Relaxed structures from a DFT study of an adlayer of atomic Si on Si-terminated MnP-type RhSi(011) (axes b < a < c)

They can include metastable forms and reference structures, such as a clean host or a free molecule. Learned potentials proposed many of the starting structures, and made any amorphous part.

A slab (Rh48Si49), relaxed in rev-vdW-DF2 with the first 48 atoms held:
97
Lattice="13.2151 0 0 -5.5688 11.9845 0 0 0 22.5" pbc="T T F"
Si 12.645 1.027 6
Si 5.431 1.414 6
Si 7.949 4.023 6
Si 0.735 4.41 6
Si 3.253 7.019 6
Si 9.255 7.406 6
Si -1.443 10.016 6
Si 4.559 10.403 6
Rh 10.353 0.718 6.726
Rh 1.421 2.201 6.726
Rh 5.657 3.714 6.726
Rh 9.94 5.197 6.726
Rh 0.961 6.71 6.726
Rh 5.244 8.194 6.726
Rh -3.735 9.707 6.726
Rh 0.548 11.19 6.726
Rh 3.475 0.243 6.992
Rh 7.711 1.756 6.992
Rh -1.221 3.239 6.992
Rh 3.015 4.752 6.992
Rh 7.298 6.235 6.992
Rh -1.681 7.748 6.992
Rh 2.602 9.231 6.992
Rh 6.838 10.744 6.992
Si 3.701 2.543 7.718
Si 9.702 2.93 7.718
Si -0.995 5.539 7.718
Si 5.006 5.926 7.718
Si 7.524 8.535 7.718
Si 0.31 8.922 7.718
Si 2.828 11.531 7.718
Si -4.386 11.918 7.718
Si 0.161 2.173 8.795
Si 6.162 2.559 8.795
Si 8.68 5.169 8.795
Si 1.466 5.556 8.795
Si 3.984 8.165 8.795
Si -3.23 8.552 8.795
Si -0.712 11.161 8.795
Si 5.289 11.548 8.795
Rh 6.848 0.35 9.521
Rh 11.084 1.863 9.521
Rh 2.152 3.346 9.521
Rh 6.388 4.859 9.521
Rh -2.544 6.343 9.521
Rh 1.692 7.856 9.521
Rh 5.975 9.339 9.521
Rh -3.004 10.852 9.521
Rh 4.219 1.397 9.737
Rh 8.451 2.923 9.739
Rh 3.748 5.918 9.738
Rh 8.046 7.391 9.737
Rh -0.948 8.913 9.736
Rh -0.478 4.389 9.757
Rh 3.367 10.411 9.759
Rh 7.568 11.887 9.759
Si 9.114 0.724 10.513
Si 1.918 1.089 10.51
Si 4.433 3.705 10.486
Si 10.452 4.082 10.518
Si -0.269 6.708 10.486
Si 5.758 7.083 10.49
Si 8.246 9.686 10.504
Si 1.064 10.076 10.488
Si 11.734 0.841 11.503
Si 5.632 0.484 11.662
Si 0.929 3.469 11.672
Si 7.039 3.803 11.673
Si 9.456 6.486 11.668
Si 2.332 6.811 11.667
Si 4.793 9.476 11.66
Si -2.363 9.802 11.65
Rh 3.309 0.209 12.276
Rh 7.743 1.582 12.306
Rh 3.022 4.586 12.274
Rh 7.16 6.185 12.278
Rh -1.674 7.599 12.284
Rh 2.471 9.191 12.28
Rh -1.356 3.157 12.351
Rh 5.029 2.654 12.507
Rh 9.261 4.184 12.537
Rh 0.331 5.657 12.5
Rh 4.558 7.18 12.509
Rh 8.828 8.678 12.536
Rh -0.144 10.181 12.511
Rh 6.814 10.639 12.496
Rh 4.21 11.645 12.562
Rh 0.689 1.179 12.666
Si 5.258 4.963 13.031
Si 0.567 7.965 13.036
Si 2.726 2.373 13.085
Si -1.966 5.365 13.068
Si 6.538 8.34 13.119
Si -4.079 10.947 13.068
Si 1.858 11.349 13.063
Si 9.909 2.006 13.205
Si 11.796 0.589 13.959

A slab (Rh48Si49), relaxed in rev-vdW-DF2 with the first 48 atoms held:
97
Lattice="13.2151 0 0 -5.5688 11.9845 0 0 0 22.5" pbc="T T F"
Si 12.645 1.027 6
Si 5.431 1.414 6
Si 7.949 4.023 6
Si 0.735 4.41 6
Si 3.253 7.019 6
Si 9.255 7.406 6
Si -1.443 10.016 6
Si 4.559 10.403 6
Rh 10.353 0.718 6.726
Rh 1.421 2.201 6.726
Rh 5.657 3.714 6.726
Rh 9.94 5.197 6.726
Rh 0.961 6.71 6.726
Rh 5.244 8.194 6.726
Rh -3.735 9.707 6.726
Rh 0.548 11.19 6.726
Rh 3.475 0.243 6.992
Rh 7.711 1.756 6.992
Rh -1.221 3.239 6.992
Rh 3.015 4.752 6.992
Rh 7.298 6.235 6.992
Rh -1.681 7.748 6.992
Rh 2.602 9.231 6.992
Rh 6.838 10.744 6.992
Si 3.701 2.543 7.718
Si 9.702 2.93 7.718
Si -0.995 5.539 7.718
Si 5.006 5.926 7.718
Si 7.524 8.535 7.718
Si 0.31 8.922 7.718
Si 2.828 11.531 7.718
Si -4.386 11.918 7.718
Si 0.161 2.173 8.795
Si 6.162 2.559 8.795
Si 8.68 5.169 8.795
Si 1.466 5.556 8.795
Si 3.984 8.165 8.795
Si -3.23 8.552 8.795
Si -0.712 11.161 8.795
Si 5.289 11.548 8.795
Rh 6.848 0.35 9.521
Rh 11.084 1.863 9.521
Rh 2.152 3.346 9.521
Rh 6.388 4.859 9.521
Rh -2.544 6.343 9.521
Rh 1.692 7.856 9.521
Rh 5.975 9.339 9.521
Rh -3.004 10.852 9.521
Rh 4.228 1.395 9.736
Rh 8.439 2.922 9.71
Rh -0.476 4.387 9.733
Rh 3.745 5.914 9.733
Rh 8.047 7.387 9.734
Rh -0.945 8.918 9.741
Rh 3.355 10.386 9.73
Rh 7.566 11.91 9.733
Si 9.133 0.714 10.455
Si 1.931 1.081 10.476
Si 4.428 3.7 10.478
Si 10.451 4.068 10.471
Si -0.266 6.696 10.481
Si 5.755 7.07 10.479
Si 8.247 9.699 10.478
Si 1.065 10.075 10.488
Si 7.004 3.786 11.633
Si 5.636 0.421 11.695
Si 11.654 0.786 11.679
Si 0.908 3.447 11.66
Si 9.435 6.444 11.667
Si 2.306 6.768 11.664
Si 4.724 9.435 11.656
Si -2.394 9.77 11.662
Rh 7.689 1.572 12.166
Rh 2.425 9.122 12.244
Rh 3.312 0.155 12.257
Rh -1.391 3.139 12.257
Rh 3.011 4.558 12.256
Rh 7.137 6.151 12.26
Rh -1.688 7.555 12.257
Rh 6.819 10.564 12.253
Rh 0.702 1.154 12.483
Rh 5.017 2.623 12.495
Rh 9.226 4.135 12.464
Rh 0.312 5.62 12.5
Rh 4.537 7.141 12.494
Rh 8.828 8.626 12.492
Rh -0.172 10.132 12.493
Rh 4.084 11.598 12.46
Si 2.708 2.327 13.032
Si 5.242 4.93 13.038
Si -1.996 5.314 13.044
Si 6.527 8.327 13.035
Si -4.165 10.932 13.035
Si 0.542 7.918 13.063
Si 9.954 1.936 13.197
Si 1.811 11.246 13.234
Si 8.329 0.918 14.567

A slab (Rh48Si52), relaxed in rev-vdW-DF2 with the first 48 atoms held:
100
Lattice="13.2151 0 0 -5.5688 11.9845 0 0 0 22.5" pbc="T T F"
Si 12.645 1.027 6
Si 5.431 1.414 6
Si 7.949 4.023 6
Si 0.735 4.41 6
Si 3.253 7.019 6
Si 9.255 7.406 6
Si -1.443 10.016 6
Si 4.559 10.403 6
Rh 10.353 0.718 6.726
Rh 1.421 2.201 6.726
Rh 5.657 3.714 6.726
Rh 9.94 5.197 6.726
Rh 0.961 6.71 6.726
Rh 5.244 8.194 6.726
Rh -3.735 9.707 6.726
Rh 0.548 11.19 6.726
Rh 3.475 0.243 6.992
Rh 7.711 1.756 6.992
Rh -1.221 3.239 6.992
Rh 3.015 4.752 6.992
Rh 7.298 6.235 6.992
Rh -1.681 7.748 6.992
Rh 2.602 9.231 6.992
Rh 6.838 10.744 6.992
Si 3.701 2.543 7.718
Si 9.702 2.93 7.718
Si -0.995 5.539 7.718
Si 5.006 5.926 7.718
Si 7.524 8.535 7.718
Si 0.31 8.922 7.718
Si 2.828 11.531 7.718
Si -4.386 11.918 7.718
Si 0.161 2.173 8.795
Si 6.162 2.559 8.795
Si 8.68 5.169 8.795
Si 1.466 5.556 8.795
Si 3.984 8.165 8.795
Si -3.23 8.552 8.795
Si -0.712 11.161 8.795
Si 5.289 11.548 8.795
Rh 6.848 0.35 9.521
Rh 11.084 1.863 9.521
Rh 2.152 3.346 9.521
Rh 6.388 4.859 9.521
Rh -2.544 6.343 9.521
Rh 1.692 7.856 9.521
Rh 5.975 9.339 9.521
Rh -3.004 10.852 9.521
Rh 4.237 1.427 9.795
Rh 8.45 2.905 9.778
Rh -0.459 4.423 9.795
Rh 3.754 5.901 9.778
Rh 8.06 7.419 9.795
Rh -0.942 8.897 9.777
Rh 3.364 10.415 9.795
Rh 7.577 11.893 9.777
Si 9.107 0.724 10.54
Si 1.934 1.099 10.546
Si 4.411 3.72 10.54
Si 10.453 4.095 10.546
Si -0.285 6.717 10.54
Si 5.757 7.091 10.546
Si 8.234 9.713 10.54
Si 1.061 10.087 10.546
Si 11.758 0.862 11.517
Si 7.062 3.859 11.517
Si 2.366 6.855 11.517
Si -2.33 9.851 11.517
Si 5.692 0.501 11.671
Si 0.996 3.497 11.672
Si 9.516 6.493 11.671
Si 4.82 9.489 11.672
Rh 3.361 0.225 12.345
Rh -1.335 3.221 12.345
Rh 7.184 6.218 12.345
Rh 2.488 9.214 12.345
Rh 7.719 1.662 12.546
Rh 3.023 4.658 12.546
Rh -1.672 7.654 12.546
Rh 6.847 10.651 12.546
Rh 5.068 2.68 12.567
Rh 0.372 5.676 12.567
Rh 8.891 8.672 12.567
Rh 4.195 11.668 12.567
Rh 0.718 1.196 12.695
Rh 9.237 4.192 12.695
Rh 4.541 7.189 12.695
Rh -0.155 10.185 12.695
Si 10.02 1.999 13.22
Si 2.748 2.375 13.215
Si 5.324 4.995 13.219
Si -1.948 5.371 13.215
Si 0.628 7.991 13.219
Si 6.571 8.367 13.215
Si -4.068 10.987 13.219
Si 1.875 11.363 13.215
Si 11.85 0.613 14
Si 7.154 3.607 14
Si 2.458 6.604 13.999
Si -2.239 9.6 14

A slab (Rh48Si52), relaxed in rev-vdW-DF2 with the first 48 atoms held:
100
Lattice="13.2151 0 0 -5.5688 11.9845 0 0 0 22.5" pbc="T T F"
Si 12.645 1.027 6
Si 5.431 1.414 6
Si 7.949 4.023 6
Si 0.735 4.41 6
Si 3.253 7.019 6
Si 9.255 7.406 6
Si -1.443 10.016 6
Si 4.559 10.403 6
Rh 10.353 0.718 6.726
Rh 1.421 2.201 6.726
Rh 5.657 3.714 6.726
Rh 9.94 5.197 6.726
Rh 0.961 6.71 6.726
Rh 5.244 8.194 6.726
Rh -3.735 9.707 6.726
Rh 0.548 11.19 6.726
Rh 3.475 0.243 6.992
Rh 7.711 1.756 6.992
Rh -1.221 3.239 6.992
Rh 3.015 4.752 6.992
Rh 7.298 6.235 6.992
Rh -1.681 7.748 6.992
Rh 2.602 9.231 6.992
Rh 6.838 10.744 6.992
Si 3.701 2.543 7.718
Si 9.702 2.93 7.718
Si -0.995 5.539 7.718
Si 5.006 5.926 7.718
Si 7.524 8.535 7.718
Si 0.31 8.922 7.718
Si 2.828 11.531 7.718
Si -4.386 11.918 7.718
Si 0.161 2.173 8.795
Si 6.162 2.559 8.795
Si 8.68 5.169 8.795
Si 1.466 5.556 8.795
Si 3.984 8.165 8.795
Si -3.23 8.552 8.795
Si -0.712 11.161 8.795
Si 5.289 11.548 8.795
Rh 6.848 0.35 9.521
Rh 11.084 1.863 9.521
Rh 2.152 3.346 9.521
Rh 6.388 4.859 9.521
Rh -2.544 6.343 9.521
Rh 1.692 7.856 9.521
Rh 5.975 9.339 9.521
Rh -3.004 10.852 9.521
Rh 4.204 1.397 9.786
Rh 8.469 2.945 9.795
Rh -0.462 4.427 9.796
Rh 3.755 5.899 9.787
Rh 8.027 7.389 9.787
Rh -0.923 8.938 9.796
Rh 3.362 10.42 9.796
Rh 7.577 11.892 9.786
Si 1.922 1.085 10.543
Si 4.433 3.699 10.544
Si 5.746 7.077 10.542
Si 8.256 9.691 10.542
Si 9.11 0.739 10.559
Si 10.483 4.078 10.56
Si -0.282 6.732 10.559
Si 1.091 10.072 10.558
Si 5.67 0.512 11.513
Si 11.726 0.864 11.513
Si 9.494 6.502 11.514
Si 2.333 6.855 11.513
Si 0.95 3.494 11.659
Si 7.029 3.832 11.659
Si 4.773 9.485 11.659
Si -2.366 9.824 11.659
Rh 7.716 1.618 12.4
Rh -1.347 3.185 12.4
Rh -1.676 7.61 12.399
Rh 2.475 9.176 12.398
Rh 3.37 0.19 12.496
Rh 3.012 4.635 12.498
Rh 7.194 6.182 12.499
Rh 6.834 10.626 12.497
Rh 9.239 4.245 12.589
Rh 0.394 5.673 12.588
Rh -0.155 10.238 12.586
Rh 4.216 11.665 12.587
Rh 0.716 1.165 12.669
Rh 5.014 2.638 12.67
Rh 4.539 7.158 12.669
Rh 8.838 8.63 12.668
Si 2.66 2.41 13.186
Si 5.325 4.926 13.186
Si 6.483 8.402 13.186
Si -4.068 10.918 13.186
Si 9.899 2.041 13.271
Si -1.884 5.343 13.271
Si 0.506 8.033 13.271
Si 1.938 11.335 13.27
Si 5.418 0.484 13.965
Si 11.808 0.622 13.966
Si 9.241 6.478 13.968
Si 2.417 6.617 13.967

A slab (Rh48Si52), relaxed in rev-vdW-DF2 with the first 48 atoms held:
100
Lattice="13.2151 0 0 -5.5688 11.9845 0 0 0 22.5" pbc="T T F"
Si 12.645 1.027 6
Si 5.431 1.414 6
Si 7.949 4.023 6
Si 0.735 4.41 6
Si 3.253 7.019 6
Si 9.255 7.406 6
Si -1.443 10.016 6
Si 4.559 10.403 6
Rh 10.353 0.718 6.726
Rh 1.421 2.201 6.726
Rh 5.657 3.714 6.726
Rh 9.94 5.197 6.726
Rh 0.961 6.71 6.726
Rh 5.244 8.194 6.726
Rh -3.735 9.707 6.726
Rh 0.548 11.19 6.726
Rh 3.475 0.243 6.992
Rh 7.711 1.756 6.992
Rh -1.221 3.239 6.992
Rh 3.015 4.752 6.992
Rh 7.298 6.235 6.992
Rh -1.681 7.748 6.992
Rh 2.602 9.231 6.992
Rh 6.838 10.744 6.992
Si 3.701 2.543 7.718
Si 9.702 2.93 7.718
Si -0.995 5.539 7.718
Si 5.006 5.926 7.718
Si 7.524 8.535 7.718
Si 0.31 8.922 7.718
Si 2.828 11.531 7.718
Si -4.386 11.918 7.718
Si 0.161 2.173 8.795
Si 6.162 2.559 8.795
Si 8.68 5.169 8.795
Si 1.466 5.556 8.795
Si 3.984 8.165 8.795
Si -3.23 8.552 8.795
Si -0.712 11.161 8.795
Si 5.289 11.548 8.795
Rh 6.848 0.35 9.521
Rh 11.084 1.863 9.521
Rh 2.152 3.346 9.521
Rh 6.388 4.859 9.521
Rh -2.544 6.343 9.521
Rh 1.692 7.856 9.521
Rh 5.975 9.339 9.521
Rh -3.004 10.852 9.521
Rh 4.22 1.411 9.79
Rh 8.446 2.898 9.787
Rh -0.46 4.425 9.789
Rh 3.753 5.893 9.777
Rh 8.04 7.395 9.775
Rh -0.916 8.946 9.779
Rh 3.363 10.418 9.797
Rh 7.578 11.898 9.789
Si 1.932 1.092 10.534
Si 10.45 4.09 10.536
Si -0.274 6.731 10.526
Si 5.745 7.088 10.546
Si 8.252 9.7 10.5
Si 9.098 0.729 10.563
Si 4.411 3.7 10.581
Si 1.092 10.083 10.562
Si 5.722 0.554 11.537
Si 11.725 0.858 11.521
Si 7.035 3.83 11.537
Si 2.36 6.867 11.513
Si 0.984 3.503 11.649
Si 9.479 6.499 11.676
Si 4.788 9.498 11.681
Si -2.343 9.836 11.651
Rh -1.337 3.216 12.335
Rh 7.167 6.191 12.342
Rh -1.639 7.611 12.335
Rh 2.481 9.193 12.41
Rh 3.388 0.227 12.476
Rh 3.034 4.638 12.529
Rh 8.829 8.691 12.528
Rh 6.814 10.667 12.529
Rh 7.696 1.696 12.626
Rh 0.412 5.671 12.565
Rh -0.146 10.252 12.595
Rh 4.175 11.688 12.585
Rh 0.721 1.197 12.666
Rh 5.061 2.636 12.741
Rh 9.239 4.193 12.683
Rh 4.533 7.178 12.698
Si -1.941 5.39 13.135
Si -4.062 10.949 13.096
Si 10.024 2.006 13.242
Si 2.671 2.422 13.228
Si 5.305 4.996 13.249
Si 0.513 8.041 13.243
Si 6.549 8.367 13.177
Si 1.942 11.329 13.339
Si 5.376 0.443 14.002
Si 11.869 0.6 14.013
Si 2.399 6.649 13.969
Si 7.209 3.738 14.055

A slab (Rh48Si52), relaxed in rev-vdW-DF2 with the first 48 atoms held:
100
Lattice="13.2151 0 0 -5.5688 11.9845 0 0 0 22.5" pbc="T T F"
Si 12.645 1.027 6
Si 5.431 1.414 6
Si 7.949 4.023 6
Si 0.735 4.41 6
Si 3.253 7.019 6
Si 9.255 7.406 6
Si -1.443 10.016 6
Si 4.559 10.403 6
Rh 10.353 0.718 6.726
Rh 1.421 2.201 6.726
Rh 5.657 3.714 6.726
Rh 9.94 5.197 6.726
Rh 0.961 6.71 6.726
Rh 5.244 8.194 6.726
Rh -3.735 9.707 6.726
Rh 0.548 11.19 6.726
Rh 3.475 0.243 6.992
Rh 7.711 1.756 6.992
Rh -1.221 3.239 6.992
Rh 3.015 4.752 6.992
Rh 7.298 6.235 6.992
Rh -1.681 7.748 6.992
Rh 2.602 9.231 6.992
Rh 6.838 10.744 6.992
Si 3.701 2.543 7.718
Si 9.702 2.93 7.718
Si -0.995 5.539 7.718
Si 5.006 5.926 7.718
Si 7.524 8.535 7.718
Si 0.31 8.922 7.718
Si 2.828 11.531 7.718
Si -4.386 11.918 7.718
Si 0.161 2.173 8.795
Si 6.162 2.559 8.795
Si 8.68 5.169 8.795
Si 1.466 5.556 8.795
Si 3.984 8.165 8.795
Si -3.23 8.552 8.795
Si -0.712 11.161 8.795
Si 5.289 11.548 8.795
Rh 6.848 0.35 9.521
Rh 11.084 1.863 9.521
Rh 2.152 3.346 9.521
Rh 6.388 4.859 9.521
Rh -2.544 6.343 9.521
Rh 1.692 7.856 9.521
Rh 5.975 9.339 9.521
Rh -3.004 10.852 9.521
Rh 3.754 5.912 9.746
Rh 4.207 1.391 9.773
Rh 8.454 2.946 9.786
Rh -0.465 4.417 9.768
Rh 8.019 7.373 9.774
Rh -0.932 8.931 9.78
Rh 3.344 10.39 9.758
Rh 7.582 11.912 9.762
Si 9.122 0.723 10.511
Si 1.929 1.079 10.517
Si 4.463 3.703 10.492
Si 10.475 4.074 10.514
Si -0.269 6.714 10.528
Si 5.74 7.061 10.547
Si 8.26 9.689 10.506
Si 1.079 10.064 10.537
Si 5.633 0.476 11.501
Si 9.46 6.473 11.503
Si 2.332 6.841 11.526
Si 11.701 0.804 11.668
Si 0.93 3.417 11.663
Si 6.943 3.845 11.683
Si 4.726 9.457 11.662
Si -2.395 9.789 11.669
Rh 2.975 4.564 12.235
Rh 7.674 1.615 12.333
Rh -1.389 3.184 12.319
Rh -1.675 7.572 12.335
Rh 6.855 10.552 12.276
Rh 2.441 9.168 12.36
Rh 3.354 0.135 12.468
Rh 0.725 1.139 12.53
Rh 9.199 4.219 12.534
Rh 7.172 6.143 12.528
Rh 4.136 11.651 12.523
Rh 4.964 2.598 12.603
Rh 0.377 5.628 12.565
Rh 4.507 7.114 12.646
Rh 8.835 8.567 12.641
Rh -0.171 10.191 12.571
Si 9.924 1.973 13.068
Si 6.461 8.38 13.111
Si -4.155 10.896 13.149
Si -1.916 5.321 13.23
Si 0.557 7.942 13.176
Si 1.877 11.343 13.201
Si 2.621 2.336 13.319
Si 5.269 4.909 13.359
Si 5.32 0.461 13.948
Si 2.505 6.297 14.021
Si 9.215 6.432 13.958
Si 3.49 4.015 14.716

A slab (Rh48Si56), relaxed in rev-vdW-DF2 with the first 48 atoms held:
104
Lattice="13.2151 0 0 -5.5688 11.9845 0 0 0 22.5" pbc="T T F"
Si 12.645 1.027 6
Si 5.431 1.414 6
Si 7.949 4.023 6
Si 0.735 4.41 6
Si 3.253 7.019 6
Si 9.255 7.406 6
Si -1.443 10.016 6
Si 4.559 10.403 6
Rh 10.353 0.718 6.726
Rh 1.421 2.201 6.726
Rh 5.657 3.714 6.726
Rh 9.94 5.197 6.726
Rh 0.961 6.71 6.726
Rh 5.244 8.194 6.726
Rh -3.735 9.707 6.726
Rh 0.548 11.19 6.726
Rh 3.475 0.243 6.992
Rh 7.711 1.756 6.992
Rh -1.221 3.239 6.992
Rh 3.015 4.752 6.992
Rh 7.298 6.235 6.992
Rh -1.681 7.748 6.992
Rh 2.602 9.231 6.992
Rh 6.838 10.744 6.992
Si 3.701 2.543 7.718
Si 9.702 2.93 7.718
Si -0.995 5.539 7.718
Si 5.006 5.926 7.718
Si 7.524 8.535 7.718
Si 0.31 8.922 7.718
Si 2.828 11.531 7.718
Si -4.386 11.918 7.718
Si 0.161 2.173 8.795
Si 6.162 2.559 8.795
Si 8.68 5.169 8.795
Si 1.466 5.556 8.795
Si 3.984 8.165 8.795
Si -3.23 8.552 8.795
Si -0.712 11.161 8.795
Si 5.289 11.548 8.795
Rh 6.848 0.35 9.521
Rh 11.084 1.863 9.521
Rh 2.152 3.346 9.521
Rh 6.388 4.859 9.521
Rh -2.544 6.343 9.521
Rh 1.692 7.856 9.521
Rh 5.975 9.339 9.521
Rh -3.004 10.852 9.521
Rh -0.936 8.929 9.745
Rh 4.201 1.386 9.784
Rh 8.456 2.921 9.827
Rh -0.488 4.388 9.791
Rh 3.766 5.925 9.789
Rh 8.036 7.402 9.798
Rh 3.348 10.393 9.758
Rh 7.584 11.934 9.781
Si 1.943 1.063 10.537
Si 4.442 3.699 10.521
Si 10.47 4.066 10.534
Si -0.248 6.702 10.492
Si 5.777 7.064 10.514
Si 8.241 9.719 10.508
Si 1.083 10.091 10.466
Si 9.113 0.703 10.563
Si 0.923 3.439 11.509
Si 4.75 9.445 11.532
Si 5.639 0.456 11.606
Si 9.451 6.417 11.573
Si -2.436 9.847 11.592
Si 11.656 0.855 11.669
Si 6.993 3.812 11.66
Si 2.271 6.776 11.655
Rh -1.725 7.61 12.226
Rh 2.995 4.577 12.303
Rh 2.437 9.08 12.306
Rh 6.811 10.623 12.314
Rh 7.629 1.6 12.508
Rh 4.559 7.179 12.506
Rh -0.208 10.065 12.464
Rh 3.372 0.15 12.558
Rh 0.705 1.193 12.556
Rh -1.347 3.152 12.575
Rh 9.227 4.15 12.603
Rh 0.281 5.585 12.613
Rh 7.217 6.118 12.569
Rh 8.841 8.582 12.623
Rh 5.005 2.639 12.713
Rh 4.073 11.595 12.682
Si 5.192 4.97 13.146
Si -4.196 10.934 13.147
Si 9.915 1.923 13.249
Si 2.708 2.369 13.28
Si -2.044 5.449 13.269
Si 6.555 8.325 13.262
Si 0.597 7.864 13.35
Si 1.69 11.346 13.421
Si 0.676 3.498 13.985
Si 4.998 9.827 14.117
Si -2.918 7.627 14.342
Si -0.839 11.353 14.406
Si 6.152 1.498 14.502
Si 8.688 5.658 14.469
Si 2.691 9.636 14.72
Si -0.912 8.931 14.799

A slab (Rh48Si56), relaxed in rev-vdW-DF2 with the first 48 atoms held:
104
Lattice="13.2151 0 0 -5.5688 11.9845 0 0 0 22.5" pbc="T T F"
Si 12.645 1.027 6
Si 5.431 1.414 6
Si 7.949 4.023 6
Si 0.735 4.41 6
Si 3.253 7.019 6
Si 9.255 7.406 6
Si -1.443 10.016 6
Si 4.559 10.403 6
Rh 10.353 0.718 6.726
Rh 1.421 2.201 6.726
Rh 5.657 3.714 6.726
Rh 9.94 5.197 6.726
Rh 0.961 6.71 6.726
Rh 5.244 8.194 6.726
Rh -3.735 9.707 6.726
Rh 0.548 11.19 6.726
Rh 3.475 0.243 6.992
Rh 7.711 1.756 6.992
Rh -1.221 3.239 6.992
Rh 3.015 4.752 6.992
Rh 7.298 6.235 6.992
Rh -1.681 7.748 6.992
Rh 2.602 9.231 6.992
Rh 6.838 10.744 6.992
Si 3.701 2.543 7.718
Si 9.702 2.93 7.718
Si -0.995 5.539 7.718
Si 5.006 5.926 7.718
Si 7.524 8.535 7.718
Si 0.31 8.922 7.718
Si 2.828 11.531 7.718
Si -4.386 11.918 7.718
Si 0.161 2.173 8.795
Si 6.162 2.559 8.795
Si 8.68 5.169 8.795
Si 1.466 5.556 8.795
Si 3.984 8.165 8.795
Si -3.23 8.552 8.795
Si -0.712 11.161 8.795
Si 5.289 11.548 8.795
Rh 6.848 0.35 9.521
Rh 11.084 1.863 9.521
Rh 2.152 3.346 9.521
Rh 6.388 4.859 9.521
Rh -2.544 6.343 9.521
Rh 1.692 7.856 9.521
Rh 5.975 9.339 9.521
Rh -3.004 10.852 9.521
Rh 4.237 1.418 9.781
Rh 8.453 2.904 9.796
Rh -0.467 4.419 9.81
Rh 3.78 5.941 9.798
Rh 8.074 7.424 9.769
Rh -0.944 8.902 9.773
Rh 3.353 10.398 9.83
Rh 7.581 11.899 9.798
Si 9.101 0.717 10.547
Si 1.943 1.082 10.531
Si 4.435 3.709 10.492
Si -0.292 6.714 10.498
Si 5.802 7.113 10.484
Si 1.058 10.078 10.538
Si 10.451 4.08 10.561
Si 8.219 9.711 10.551
Si 11.703 0.822 11.523
Si 7.01 3.831 11.526
Si 2.288 6.813 11.549
Si -2.362 9.821 11.513
Si 5.683 0.476 11.667
Si 0.944 3.398 11.681
Si 9.485 6.439 11.67
Si 4.854 9.456 11.692
Rh 7.17 6.175 12.24
Rh 3.346 0.179 12.309
Rh 2.972 4.576 12.339
Rh -1.366 3.171 12.368
Rh 5.051 2.645 12.531
Rh 4.473 7.1 12.517
Rh -1.72 7.615 12.502
Rh 2.525 9.175 12.504
Rh 7.691 1.636 12.569
Rh 0.312 5.613 12.594
Rh 8.88 8.634 12.561
Rh 6.827 10.603 12.577
Rh 4.174 11.634 12.569
Rh 0.688 1.129 12.659
Rh 9.189 4.138 12.713
Rh -0.161 10.155 12.665
Si 0.583 7.939 13.033
Si 5.224 4.989 13.219
Si -1.999 5.319 13.239
Si 1.842 11.358 13.236
Si 10.004 1.951 13.259
Si 2.721 2.26 13.322
Si 6.609 8.286 13.343
Si -4.073 10.941 13.252
Si 11.838 0.553 14.016
Si 7.125 3.544 14.017
Si -2.244 9.531 14
Si 2.019 5.755 14.289
Si 3.121 7.879 14.475
Si 3.349 3.889 14.896
Si 5.326 7.14 14.979
Si 5.594 4.684 15.627

A slab (Rh48Si56), relaxed in rev-vdW-DF2 with the first 48 atoms held:
104
Lattice="13.2151 0 0 -5.5688 11.9845 0 0 0 22.5" pbc="T T F"
Si 12.645 1.027 6
Si 5.431 1.414 6
Si 7.949 4.023 6
Si 0.735 4.41 6
Si 3.253 7.019 6
Si 9.255 7.406 6
Si -1.443 10.016 6
Si 4.559 10.403 6
Rh 10.353 0.718 6.726
Rh 1.421 2.201 6.726
Rh 5.657 3.714 6.726
Rh 9.94 5.197 6.726
Rh 0.961 6.71 6.726
Rh 5.244 8.194 6.726
Rh -3.735 9.707 6.726
Rh 0.548 11.19 6.726
Rh 3.475 0.243 6.992
Rh 7.711 1.756 6.992
Rh -1.221 3.239 6.992
Rh 3.015 4.752 6.992
Rh 7.298 6.235 6.992
Rh -1.681 7.748 6.992
Rh 2.602 9.231 6.992
Rh 6.838 10.744 6.992
Si 3.701 2.543 7.718
Si 9.702 2.93 7.718
Si -0.995 5.539 7.718
Si 5.006 5.926 7.718
Si 7.524 8.535 7.718
Si 0.31 8.922 7.718
Si 2.828 11.531 7.718
Si -4.386 11.918 7.718
Si 0.161 2.173 8.795
Si 6.162 2.559 8.795
Si 8.68 5.169 8.795
Si 1.466 5.556 8.795
Si 3.984 8.165 8.795
Si -3.23 8.552 8.795
Si -0.712 11.161 8.795
Si 5.289 11.548 8.795
Rh 6.848 0.35 9.521
Rh 11.084 1.863 9.521
Rh 2.152 3.346 9.521
Rh 6.388 4.859 9.521
Rh -2.544 6.343 9.521
Rh 1.692 7.856 9.521
Rh 5.975 9.339 9.521
Rh -3.004 10.852 9.521
Rh 4.211 1.402 9.81
Rh 8.449 2.918 9.77
Rh -0.468 4.401 9.752
Rh 3.761 5.936 9.765
Rh 8.037 7.391 9.816
Rh -0.941 8.92 9.765
Rh 3.344 10.385 9.76
Rh 7.568 11.906 9.752
Si 9.132 0.704 10.536
Si 1.911 1.079 10.488
Si 4.412 3.729 10.467
Si 10.479 4.07 10.475
Si -0.259 6.706 10.498
Si 5.764 7.06 10.519
Si 8.24 9.712 10.493
Si 1.08 10.073 10.484
Si 4.726 9.397 11.516
Si 5.633 0.389 11.588
Si 6.954 3.795 11.595
Si 9.446 6.369 11.589
Si -2.436 9.795 11.592
Si 11.634 0.779 11.673
Si 0.867 3.44 11.664
Si 2.248 6.766 11.657
Rh -1.434 3.109 12.271
Rh 2.995 4.55 12.261
Rh -1.772 7.586 12.309
Rh 2.427 9.072 12.33
Rh 6.791 10.56 12.27
Rh 7.639 1.577 12.356
Rh 3.361 0.088 12.51
Rh 0.719 1.119 12.504
Rh 9.157 4.065 12.509
Rh 0.258 5.624 12.502
Rh 4.532 7.153 12.512
Rh -0.209 10.072 12.513
Rh 4.985 2.562 12.579
Rh 7.187 6.077 12.555
Rh 8.804 8.546 12.607
Rh 4.067 11.542 12.624
Si 2.653 2.345 13.07
Si 5.178 4.912 13.098
Si -4.215 10.883 13.109
Si -2.022 5.269 13.263
Si 6.542 8.285 13.285
Si 10.02 1.849 13.402
Si 0.597 7.841 13.37
Si 1.71 11.376 13.441
Si 4.884 9.719 14.074
Si -3.069 7.456 14.343
Si 6.265 1.586 14.385
Si -0.908 11.378 14.436
Si 8.535 5.336 14.451
Si 8.404 2.816 14.78
Si -1.012 8.826 14.75
Si 2.6 9.605 14.76
